Relaxed crystal structures

CsRuAs (P4/nmm), relaxed in r2SCAN:
{"group": "P4/nmm", "origin": 2, "cell": {"a": 4.206, "c": 9.381}, "sites": [["Cs", "2c", 0.25, 0.25, 0.668], ["Ru", "2a", 0.75, 0.25, 0], ["As", "2c", 0.25, 0.25, 0.1307]]}

CsCoRuAs2 (I-4m2), relaxed in r2SCAN:
{"group": "I-4m2", "cell": {"a": 3.921, "c": 15.058}, "sites": [["Cs", "2a", 0, 0, 0], ["Ru", "2c", 0, 0.5, 0.25], ["Co", "2d", 0, 0.5, 0.75], ["As", "4e", 0, 0, 0.3383]]}

CsSn2As2 (R-3m), relaxed in PBE:
{"group": "R-3m", "cell": {"a": 4.166, "c": 31.856}, "sites": [["Cs", "3a", 0, 0, 0], ["Sn", "6c", 0, 0, 0.206], ["As", "6c", 0, 0, 0.4193]]}

CsRuIrAs2 (P42/mmc), relaxed in r2SCAN:
{"group": "P4_2/mmc", "cell": {"a": 4.062, "c": 14.755}, "sites": [["Cs", "2c", 0, 0.5, 0], ["Ru", "2e", 0, 0, 0.25], ["Ir", "2f", 0.5, 0.5, 0.25], ["As", "4i", 0, 0.5, 0.3399]]}

CsRuIrAs2 (Cccm), relaxed in r2SCAN:
{"group": "Cccm", "cell": {"a": 14.764, "b": 5.747, "c": 5.733}, "sites": [["Cs", "4f", 0.25, 0.75, 0], ["Ru", "4a", 0, 0, 0.25], ["Ir", "4b", 0, 0.5, 0.25], ["As", "8l", 0.0901, 0.2447, 0]]}
